Relaxed structures: Nb4Mo

The outermost plane of Nb on both faces of a (110) film of Nb4Mo was replaced by Ni, Ta or W. The film has 10 atoms in its cell. They relaxed, at the in-plane lattice that an earlier step gave it.

A (110) film of Nb4Mo, about 10 Å thick ({310} on the underlying cubic axes), relaxed in PBEsol:
10
Lattice="5.3858 0 0 -0.9618 3.0716 0 0 0 22.162" pbc="T T F"
Nb 0.748 0.234 6.689
Nb 2.357 2.425 7.456
Mo 4.857 1.521 8.519
Nb 1.899 0.595 9.502
Nb 3.42 2.757 10.535
Nb 0.523 1.85 11.627
Nb 3.005 0.941 12.66
Mo 0.048 0.015 13.643
Nb 1.586 2.183 14.706
Nb 4.156 1.301 15.473

A (110) film of Nb4Mo, about 10 Å thick ({310} on the underlying cubic axes), with Ni for the outermost Nb, relaxed in PBEsol:
10
Lattice="5.3858 0 0 -0.9618 3.0716 0 0 0 21.7837" pbc="T T F"
Ni 1.226 0.384 6.849
Nb 2.72 2.538 7.298
Mo -0.468 1.54 8.331
Nb 1.986 0.622 9.308
Nb 3.456 2.769 10.325
Nb 0.487 1.839 11.458
Nb 2.919 0.914 12.476
Mo 4.411 3.068 13.452
Nb 1.223 2.069 14.485
Ni 3.679 1.152 14.934

A (110) film of Nb4Mo, about 10 Å thick ({310} on the underlying cubic axes), with Ta for the outermost Nb, relaxed in PBEsol:
10
Lattice="5.3858 0 0 -0.9618 3.0716 0 0 0 21.7837" pbc="T T F"
Ta 0.746 0.233 6.505
Nb 2.356 2.424 7.249
Mo 4.854 1.52 8.338
Nb 1.896 0.594 9.309
Nb 3.417 2.756 10.348
Nb 0.526 1.851 11.435
Nb 3.009 0.942 12.475
Mo 0.051 0.016 13.446
Nb 1.587 2.183 14.535
Ta 4.159 1.302 15.278

A (110) film of Nb4Mo, about 10 Å thick ({310} on the underlying cubic axes), with W for the outermost Nb, relaxed in PBEsol:
10
Lattice="5.3858 0 0 -0.9618 3.0716 0 0 0 21.7837" pbc="T T F"
W 0.842 0.264 6.597
Nb 2.328 2.415 7.222
Mo 4.879 1.528 8.318
Nb 1.933 0.605 9.333
Nb 3.438 2.763 10.364
Nb 0.505 1.844 11.42
Nb 2.972 0.931 12.45
Mo 0.026 0.008 13.466
Nb 1.615 2.192 14.561
W 4.063 1.272 15.186
